Relaxed structures: Pm-3m BaZrO3(110) on Fm-3m PbF2(110)

1 cell of BaZrO3(110) on 1 of PbF2(110), with [001] along [1-10]; the film is strained by −0.7% and −0.7% in the plane and +0.5% along its normal. The learned potential PET-MAD placed the film on the substrate, for up to three pairs of terminations. DFT then relaxed up to 6 Å on each side of the interface, with the rest of the substrate held and the rest of the film rigid, and the same atoms of each slab alone.

The interface (7 Ba, 18 F, 21 O, 9 Pb and 7 Zr atoms), relaxed in r2SCAN+rVV10:
62
Lattice="4.1675 0 0 0 5.8937 0 0 0 51.2" pbc="T T F"
Pb 4.15 5.891 6.539
F 2.086 1.389 6.603
F 2.084 4.497 6.581
F 4.167 1.4 8.443
Pb 2.08 2.947 8.42
F 4.164 4.49 8.438
F 2.087 4.429 10.65
F 2.083 1.457 10.657
Pb 4.163 5.891 10.664
F 0 1.473 12.721
Pb 2.084 2.947 12.721
F 0 4.42 12.721
Pb 0 0 14.805
F 2.084 1.473 14.805
F 2.084 4.42 14.805
F 0 1.473 16.889
Pb 2.084 2.947 16.889
F 0 4.42 16.889
F 2.06 1.167 18.628
Pb 0.003 0.089 18.911
F 2.087 4.115 19.066
F 4.088 2.15 20.26
Pb 2.016 3.123 21.112
F 1.772 5.56 21.245
F 3.958 3.869 22.552
Pb 0.17 0.208 22.839
F 1.797 2.237 24.209
O 1.716 5.236 24.195
Ba 3.89 3.599 25.389
O 3.906 0.802 25.641
Zr 1.854 0.678 25.721
O 1.799 2.291 27.064
O 1.833 5.221 27.198
Zr 1.82 3.664 28.612
Ba 3.912 0.72 28.664
O 3.902 3.679 28.654
O 1.819 2.204 30.112
O 1.819 5.151 30.112
Zr 1.819 0.731 31.602
O 3.903 0.731 31.602
Ba 3.903 3.677 31.602
O 1.819 2.204 33.093
O 1.819 5.151 33.093
Ba 3.903 0.731 34.584
Zr 1.819 3.677 34.584
O 3.903 3.677 34.584
O 1.819 2.204 36.075
O 1.819 5.151 36.075
Zr 1.819 0.731 37.566
O 3.903 0.731 37.566
Ba 3.903 3.677 37.566
O 1.819 2.204 39.057
O 1.819 5.151 39.057
Ba 3.904 0.729 40.514
Zr 1.819 3.643 40.561
O 3.903 3.692 40.561
O 1.822 5.331 41.865
O 1.817 2.329 42.159
Zr 1.819 0.506 43.516
Ba 3.901 3.619 43.571
O 3.905 0.905 43.667
O 1.819 4.797 44.578

The strained slab of Pm-3m BaZrO3(110) alone (7 Ba, 21 O and 7 Zr atoms), relaxed in r2SCAN+rVV10:
35
Lattice="4.1675 0 0 0 5.8937 0 0 0 33.6" pbc="T T F"
O 1.806 4.814 6.811
O 3.889 0.907 7.729
Ba 3.889 3.622 7.798
Zr 1.806 0.515 7.88
O 1.806 2.331 9.222
O 1.805 5.333 9.529
Zr 1.805 3.642 10.822
O 3.889 3.688 10.83
Ba 3.889 0.724 10.875
O 1.805 2.2 12.328
O 1.805 5.147 12.328
Zr 1.805 0.727 13.819
O 3.889 0.727 13.819
Ba 3.889 3.674 13.819
O 1.805 2.2 15.309
O 1.805 5.147 15.309
Ba 3.889 0.727 16.8
Zr 1.805 3.674 16.8
O 3.889 3.674 16.8
O 1.805 2.2 18.291
O 1.805 5.147 18.291
Zr 1.805 0.727 19.782
O 3.889 0.727 19.782
Ba 3.889 3.674 19.782
O 1.805 2.2 21.273
O 1.805 5.147 21.273
Ba 3.891 0.725 22.73
Zr 1.805 3.639 22.777
O 3.89 3.689 22.777
O 1.809 5.327 24.081
O 1.804 2.325 24.375
Zr 1.806 0.502 25.732
Ba 3.888 3.616 25.786
O 3.891 0.901 25.883
O 1.805 4.794 26.794
